Relaxed structures from a DFT study of SiF4 adsorbed on hydroxylated rutile SnO2(110), with 4.7 terminal OH and 4.7 bridging OH per nm²

They can include metastable forms and reference structures, such as a clean host or a free molecule. Learned potentials proposed many of the starting structures, and made any amorphous part.

A slab (F4H24O108SiSn48), relaxed in r2SCAN+rVV10 with the first 90 atoms held:
185
Lattice="11.7086 0 0 4.0184 10.9974 0 0 0 32" pbc="T T F"
H 0.828 0.143 5.003
H 3.453 1.976 5.006
H 6.062 3.806 5
H 8.692 5.643 5.003
H 11.317 7.475 5.007
H 13.927 9.304 5.001
O 2.922 1.295 5.444
O 5.537 3.125 5.444
O 8.164 4.962 5.444
O 10.786 6.794 5.445
O 13.402 8.622 5.445
O 4.319 10.459 5.444
H 6.565 1.755 5.693
H 9.187 3.588 5.692
H 11.807 5.422 5.694
H 2.718 7.256 5.695
H 5.341 9.089 5.694
H 7.963 10.921 5.693
O 7.095 1.01 6.107
O 9.716 2.843 6.107
O 12.337 4.676 6.109
O 3.249 6.51 6.108
O 5.871 8.343 6.108
O 8.492 10.176 6.108
O 9.669 0.12 7.24
O 12.29 1.953 7.241
O 3.202 3.786 7.242
O 5.824 5.619 7.24
O 8.445 7.452 7.241
O 11.066 9.284 7.242
Sn 2.659 1.777 7.392
Sn 5.279 3.61 7.392
Sn 7.901 5.443 7.391
Sn 10.522 7.275 7.392
Sn 13.143 9.109 7.392
Sn 4.056 10.942 7.392
Sn 8.5 1.793 7.465
Sn 11.122 3.626 7.466
Sn 2.034 5.459 7.466
Sn 4.655 7.292 7.465
Sn 7.277 9.125 7.465
Sn 9.898 10.958 7.466
O 4.719 1.633 7.638
O 7.339 3.466 7.635
O 9.961 5.299 7.638
O 12.582 7.132 7.638
O 3.494 8.965 7.635
O 6.116 10.798 7.637
O 7.262 0.776 8.745
O 9.883 2.609 8.745
O 12.504 4.442 8.746
O 3.417 6.274 8.745
O 6.038 8.107 8.745
O 8.659 9.94 8.746
O 11.658 0.071 9.449
O 2.571 1.904 9.449
O 5.192 3.738 9.449
O 7.813 5.571 9.449
O 10.434 7.403 9.45
O 13.056 9.236 9.45
Sn 1.314 0.911 10.747
O 5.114 1.058 10.712
Sn 3.936 2.744 10.747
O 7.735 2.891 10.712
Sn 6.556 4.577 10.747
O 10.356 4.724 10.713
Sn 9.178 6.41 10.747
O 12.977 6.557 10.713
Sn 11.799 8.243 10.747
O 3.89 8.39 10.713
Sn 14.42 10.076 10.748
O 6.511 10.223 10.714
Sn 7.173 0.904 10.802
Sn 9.794 2.737 10.802
Sn 12.415 4.57 10.802
Sn 3.328 6.403 10.802
Sn 5.949 8.236 10.802
Sn 8.57 10.069 10.803
O 9.226 0.759 10.857
O 11.847 2.592 10.857
O 2.76 4.425 10.857
O 5.381 6.258 10.858
O 8.002 8.091 10.858
O 10.623 9.924 10.857
O 2.657 1.782 12.054
O 5.278 3.615 12.054
O 7.899 5.448 12.054
O 10.52 7.28 12.055
O 13.141 9.114 12.055
O 4.054 10.947 12.054
O 7.123 0.976 12.847
O 9.743 2.809 12.848
O 12.366 4.641 12.847
O 3.278 6.474 12.848
O 5.899 8.307 12.848
O 8.519 10.14 12.848
O 9.642 0.165 14.044
O 12.262 1.996 14.044
O 3.176 3.831 14.047
O 5.796 5.662 14.046
O 8.417 7.496 14.044
O 11.039 9.329 14.045
Sn 11.695 0.019 14.102
Sn 2.607 1.852 14.1
Sn 5.229 3.685 14.102
Sn 7.85 5.518 14.099
Sn 10.471 7.351 14.1
Sn 13.092 9.184 14.1
Sn 5.844 0.012 14.153
O 4.667 1.699 14.191
Sn 8.466 1.846 14.154
O 7.288 3.531 14.19
Sn 11.087 3.678 14.153
O 9.908 5.364 14.191
Sn 13.708 5.512 14.155
O 12.53 7.197 14.188
Sn 4.621 7.344 14.154
O 3.443 9.03 14.191
Sn 7.241 9.177 14.157
O 6.063 10.863 14.19
O 7.211 0.849 15.45
O 12.453 4.512 15.449
O 9.832 2.683 15.453
O 3.365 6.352 15.453
O 5.985 8.181 15.454
O 8.607 10.016 15.452
O 11.605 0.144 16.16
O 2.519 1.976 16.157
O 5.143 3.809 16.161
O 7.762 5.645 16.156
O 10.382 7.478 16.155
O 13.007 9.311 16.156
O 12.921 6.616 17.245
O 5.064 1.121 17.265
O 7.684 2.952 17.259
O 10.309 4.784 17.268
O 3.842 8.451 17.282
O 6.458 10.282 17.261
Sn 1.282 0.958 17.438
Sn 3.901 2.791 17.438
Sn 6.527 4.627 17.436
Sn 9.147 6.458 17.436
Sn 11.766 8.292 17.433
Sn 14.386 10.123 17.441
Sn 7.124 0.974 17.504
Sn 9.744 2.808 17.511
Sn 12.367 4.639 17.504
Sn 3.272 6.477 17.51
Sn 5.903 8.304 17.513
Sn 8.519 10.14 17.509
O 2.736 4.464 17.648
O 9.2 0.8 17.663
O 11.822 2.633 17.668
O 5.349 6.296 17.665
O 7.98 8.13 17.655
O 10.597 9.966 17.661
O 2.689 1.74 18.795
O 5.323 3.563 18.806
O 7.935 5.404 18.791
O 10.55 7.244 18.793
O 13.169 9.071 18.793
O 4.084 10.906 18.799
H 3.222 0.992 19.205
H 5.866 2.8 19.19
H 8.466 4.655 19.202
H 11.081 6.5 19.207
H 13.696 8.316 19.202
H 4.609 10.164 19.22
O 6.862 1.475 19.449
O 9.472 3.289 19.457
O 12.13 5.15 19.45
O 2.941 6.924 19.458
O 5.679 8.8 19.46
O 8.253 10.622 19.456
H 2.325 6.264 19.814
H 6.341 0.801 19.909
H 8.93 2.613 19.89
H 11.658 4.458 19.933
H 7.706 9.947 19.884
H 5.263 8.082 19.955
F 5.497 5.824 20.691
F 3.361 4.337 20.788
Si 4.702 4.736 21.481
F 5.597 3.471 21.681
F 4.357 5.325 22.887

A slab (F4H24O108SiSn48), relaxed in r2SCAN+rVV10 with the first 90 atoms held:
185
Lattice="11.7086 0 0 4.0184 10.9974 0 0 0 32" pbc="T T F"
H 0.828 0.143 5.003
H 3.453 1.976 5.006
H 6.062 3.806 5
H 8.692 5.643 5.003
H 11.317 7.475 5.007
H 13.927 9.304 5.001
O 2.922 1.295 5.444
O 5.537 3.125 5.444
O 8.164 4.962 5.444
O 10.786 6.794 5.445
O 13.402 8.622 5.445
O 4.319 10.459 5.444
H 6.565 1.755 5.693
H 9.187 3.588 5.692
H 11.807 5.422 5.694
H 2.718 7.256 5.695
H 5.341 9.089 5.694
H 7.963 10.921 5.693
O 7.095 1.01 6.107
O 9.716 2.843 6.107
O 12.337 4.676 6.109
O 3.249 6.51 6.108
O 5.871 8.343 6.108
O 8.492 10.176 6.108
O 9.669 0.12 7.24
O 12.29 1.953 7.241
O 3.202 3.786 7.242
O 5.824 5.619 7.24
O 8.445 7.452 7.241
O 11.066 9.284 7.242
Sn 2.659 1.777 7.392
Sn 5.279 3.61 7.392
Sn 7.901 5.443 7.391
Sn 10.522 7.275 7.392
Sn 13.143 9.109 7.392
Sn 4.056 10.942 7.392
Sn 8.5 1.793 7.465
Sn 11.122 3.626 7.466
Sn 2.034 5.459 7.466
Sn 4.655 7.292 7.465
Sn 7.277 9.125 7.465
Sn 9.898 10.958 7.466
O 4.719 1.633 7.638
O 7.339 3.466 7.635
O 9.961 5.299 7.638
O 12.582 7.132 7.638
O 3.494 8.965 7.635
O 6.116 10.798 7.637
O 7.262 0.776 8.745
O 9.883 2.609 8.745
O 12.504 4.442 8.746
O 3.417 6.274 8.745
O 6.038 8.107 8.745
O 8.659 9.94 8.746
O 11.658 0.071 9.449
O 2.571 1.904 9.449
O 5.192 3.738 9.449
O 7.813 5.571 9.449
O 10.434 7.403 9.45
O 13.056 9.236 9.45
Sn 1.314 0.911 10.747
O 5.114 1.058 10.712
Sn 3.936 2.744 10.747
O 7.735 2.891 10.712
Sn 6.556 4.577 10.747
O 10.356 4.724 10.713
Sn 9.178 6.41 10.747
O 12.977 6.557 10.713
Sn 11.799 8.243 10.747
O 3.89 8.39 10.713
Sn 14.42 10.076 10.748
O 6.511 10.223 10.714
Sn 7.173 0.904 10.802
Sn 9.794 2.737 10.802
Sn 12.415 4.57 10.802
Sn 3.328 6.403 10.802
Sn 5.949 8.236 10.802
Sn 8.57 10.069 10.803
O 9.226 0.759 10.857
O 11.847 2.592 10.857
O 2.76 4.425 10.857
O 5.381 6.258 10.858
O 8.002 8.091 10.858
O 10.623 9.924 10.857
O 2.657 1.782 12.054
O 5.278 3.615 12.054
O 7.899 5.448 12.054
O 10.52 7.28 12.055
O 13.141 9.114 12.055
O 4.054 10.947 12.054
O 7.123 0.976 12.848
O 9.743 2.808 12.847
O 12.366 4.643 12.847
O 3.277 6.476 12.848
O 5.899 8.308 12.848
O 8.519 10.14 12.848
O 9.642 0.166 14.045
O 12.262 1.998 14.045
O 3.175 3.833 14.046
O 5.796 5.664 14.044
O 8.416 7.497 14.045
O 11.039 9.33 14.046
Sn 11.694 0.02 14.101
Sn 2.607 1.854 14.1
Sn 5.228 3.686 14.101
Sn 7.848 5.519 14.1
Sn 10.47 7.352 14.099
Sn 13.092 9.185 14.101
Sn 5.844 0.014 14.153
O 4.666 1.7 14.19
Sn 8.466 1.847 14.156
O 7.287 3.532 14.189
Sn 11.085 3.679 14.151
O 9.907 5.365 14.191
Sn 13.708 5.514 14.155
O 12.529 7.199 14.188
Sn 4.621 7.345 14.154
O 3.442 9.031 14.193
Sn 7.24 9.178 14.157
O 6.063 10.864 14.189
O 12.45 4.515 15.446
O 7.211 0.85 15.451
O 9.832 2.686 15.454
O 3.364 6.357 15.454
O 5.981 8.184 15.455
O 8.608 10.017 15.451
O 11.606 0.144 16.161
O 2.52 1.977 16.155
O 5.143 3.813 16.159
O 7.76 5.645 16.157
O 10.381 7.478 16.154
O 13.009 9.311 16.159
O 12.919 6.62 17.246
O 5.064 1.122 17.263
O 7.684 2.954 17.262
O 10.309 4.788 17.272
O 3.84 8.45 17.304
O 6.457 10.285 17.255
Sn 1.283 0.961 17.436
Sn 3.903 2.794 17.438
Sn 6.524 4.628 17.44
Sn 9.145 6.46 17.434
Sn 11.764 8.294 17.431
Sn 14.386 10.126 17.444
Sn 7.123 0.977 17.507
Sn 9.743 2.81 17.513
Sn 12.366 4.64 17.498
Sn 3.272 6.474 17.513
Sn 5.903 8.308 17.513
Sn 8.518 10.143 17.508
O 2.732 4.463 17.634
O 7.979 8.132 17.648
O 9.199 0.801 17.664
O 11.822 2.636 17.666
O 5.348 6.301 17.668
O 10.597 9.968 17.659
O 2.688 1.742 18.793
O 5.319 3.568 18.798
O 7.933 5.41 18.792
O 10.546 7.25 18.792
O 13.166 9.075 18.797
O 4.084 10.912 18.8
H 3.22 0.996 19.206
H 5.853 2.812 19.197
H 8.463 4.663 19.207
H 11.075 6.509 19.209
H 13.688 8.33 19.218
H 4.608 10.175 19.226
O 12.147 5.165 19.446
O 6.861 1.466 19.456
O 9.475 3.29 19.459
O 2.909 6.853 19.474
O 5.705 8.823 19.459
O 8.249 10.62 19.454
H 13.899 6.249 19.736
H 6.341 0.785 19.905
H 8.94 2.611 19.895
H 7.686 9.949 19.87
H 11.709 4.469 19.953
H 5.362 8.09 19.986
F 5.404 6.023 20.678
F 3.344 4.41 20.809
Si 4.31 5.361 21.581
F 3.504 6.464 22.337
F 5.067 4.494 22.641

A slab (F4H24O108SiSn48), relaxed in r2SCAN+rVV10 with the first 90 atoms held:
185
Lattice="11.7086 0 0 4.0184 10.9974 0 0 0 32" pbc="T T F"
H 0.828 0.143 5.003
H 3.453 1.976 5.006
H 6.062 3.806 5
H 8.692 5.643 5.003
H 11.317 7.475 5.007
H 13.927 9.304 5.001
O 2.922 1.295 5.444
O 5.537 3.125 5.444
O 8.164 4.962 5.444
O 10.786 6.794 5.445
O 13.402 8.622 5.445
O 4.319 10.459 5.444
H 6.565 1.755 5.693
H 9.187 3.588 5.692
H 11.807 5.422 5.694
H 2.718 7.256 5.695
H 5.341 9.089 5.694
H 7.963 10.921 5.693
O 7.095 1.01 6.107
O 9.716 2.843 6.107
O 12.337 4.676 6.109
O 3.249 6.51 6.108
O 5.871 8.343 6.108
O 8.492 10.176 6.108
O 9.669 0.12 7.24
O 12.29 1.953 7.241
O 3.202 3.786 7.242
O 5.824 5.619 7.24
O 8.445 7.452 7.241
O 11.066 9.284 7.242
Sn 2.659 1.777 7.392
Sn 5.279 3.61 7.392
Sn 7.901 5.443 7.391
Sn 10.522 7.275 7.392
Sn 13.143 9.109 7.392
Sn 4.056 10.942 7.392
Sn 8.5 1.793 7.465
Sn 11.122 3.626 7.466
Sn 2.034 5.459 7.466
Sn 4.655 7.292 7.465
Sn 7.277 9.125 7.465
Sn 9.898 10.958 7.466
O 4.719 1.633 7.638
O 7.339 3.466 7.635
O 9.961 5.299 7.638
O 12.582 7.132 7.638
O 3.494 8.965 7.635
O 6.116 10.798 7.637
O 7.262 0.776 8.745
O 9.883 2.609 8.745
O 12.504 4.442 8.746
O 3.417 6.274 8.745
O 6.038 8.107 8.745
O 8.659 9.94 8.746
O 11.658 0.071 9.449
O 2.571 1.904 9.449
O 5.192 3.738 9.449
O 7.813 5.571 9.449
O 10.434 7.403 9.45
O 13.056 9.236 9.45
Sn 1.314 0.911 10.747
O 5.114 1.058 10.712
Sn 3.936 2.744 10.747
O 7.735 2.891 10.712
Sn 6.556 4.577 10.747
O 10.356 4.724 10.713
Sn 9.178 6.41 10.747
O 12.977 6.557 10.713
Sn 11.799 8.243 10.747
O 3.89 8.39 10.713
Sn 14.42 10.076 10.748
O 6.511 10.223 10.714
Sn 7.173 0.904 10.802
Sn 9.794 2.737 10.802
Sn 12.415 4.57 10.802
Sn 3.328 6.403 10.802
Sn 5.949 8.236 10.802
Sn 8.57 10.069 10.803
O 9.226 0.759 10.857
O 11.847 2.592 10.857
O 2.76 4.425 10.857
O 5.381 6.258 10.858
O 8.002 8.091 10.858
O 10.623 9.924 10.857
O 2.657 1.782 12.054
O 5.278 3.615 12.054
O 7.899 5.448 12.054
O 10.52 7.28 12.055
O 13.141 9.114 12.055
O 4.054 10.947 12.054
O 7.124 0.975 12.848
O 9.744 2.807 12.847
O 12.367 4.641 12.847
O 3.279 6.474 12.848
O 5.9 8.307 12.849
O 8.52 10.139 12.848
O 9.643 0.164 14.045
O 12.263 1.995 14.045
O 3.177 3.83 14.046
O 5.797 5.662 14.045
O 8.418 7.495 14.046
O 11.041 9.328 14.047
Sn 11.696 0.018 14.102
Sn 2.608 1.851 14.1
Sn 5.23 3.684 14.101
Sn 7.85 5.517 14.1
Sn 10.471 7.35 14.099
Sn 13.094 9.183 14.101
Sn 5.846 0.011 14.153
O 4.668 1.698 14.189
Sn 8.467 1.845 14.156
O 7.289 3.53 14.189
Sn 11.087 3.677 14.151
O 9.909 5.363 14.19
Sn 13.71 5.512 14.155
O 12.531 7.196 14.188
Sn 4.622 7.343 14.154
O 3.444 9.029 14.192
Sn 7.242 9.176 14.157
O 6.064 10.862 14.189
O 12.452 4.512 15.446
O 7.213 0.847 15.45
O 9.834 2.683 15.454
O 3.366 6.354 15.454
O 5.983 8.181 15.454
O 8.609 10.015 15.451
O 11.608 0.14 16.161
O 2.523 1.974 16.155
O 5.146 3.809 16.159
O 7.763 5.641 16.156
O 10.384 7.474 16.153
O 13.012 9.308 16.158
O 12.923 6.616 17.246
O 5.067 1.118 17.263
O 7.687 2.949 17.262
O 10.312 4.783 17.272
O 3.843 8.446 17.303
O 6.46 10.281 17.256
Sn 1.286 0.956 17.436
Sn 3.906 2.789 17.438
Sn 6.527 4.624 17.44
Sn 9.148 6.455 17.434
Sn 11.767 8.29 17.431
Sn 14.389 10.122 17.443
Sn 7.126 0.973 17.506
Sn 9.746 2.806 17.513
Sn 12.369 4.637 17.499
Sn 3.275 6.47 17.514
Sn 5.906 8.303 17.513
Sn 8.521 10.139 17.508
O 2.735 4.459 17.635
O 7.983 8.128 17.648
O 9.202 0.797 17.663
O 11.825 2.632 17.666
O 5.351 6.297 17.667
O 10.6 9.964 17.658
O 2.691 1.738 18.793
O 5.324 3.561 18.798
O 7.936 5.406 18.792
O 10.55 7.245 18.791
O 13.169 9.071 18.797
O 4.087 10.908 18.8
H 3.223 0.992 19.206
H 5.859 2.804 19.194
H 8.465 4.659 19.207
H 11.079 6.503 19.208
H 13.691 8.326 19.216
H 4.611 10.17 19.226
O 12.148 5.161 19.446
O 6.864 1.461 19.455
O 9.477 3.286 19.459
O 2.915 6.856 19.474
O 5.707 8.817 19.459
O 8.254 10.616 19.454
H 13.913 6.248 19.745
H 6.342 0.78 19.904
H 8.942 2.607 19.895
H 7.693 9.945 19.872
H 11.706 4.466 19.952
H 5.357 8.085 19.983
F 5.418 5.986 20.665
F 3.344 4.386 20.782
Si 4.34 5.297 21.566
F 3.557 6.38 22.372
F 5.109 4.385 22.577
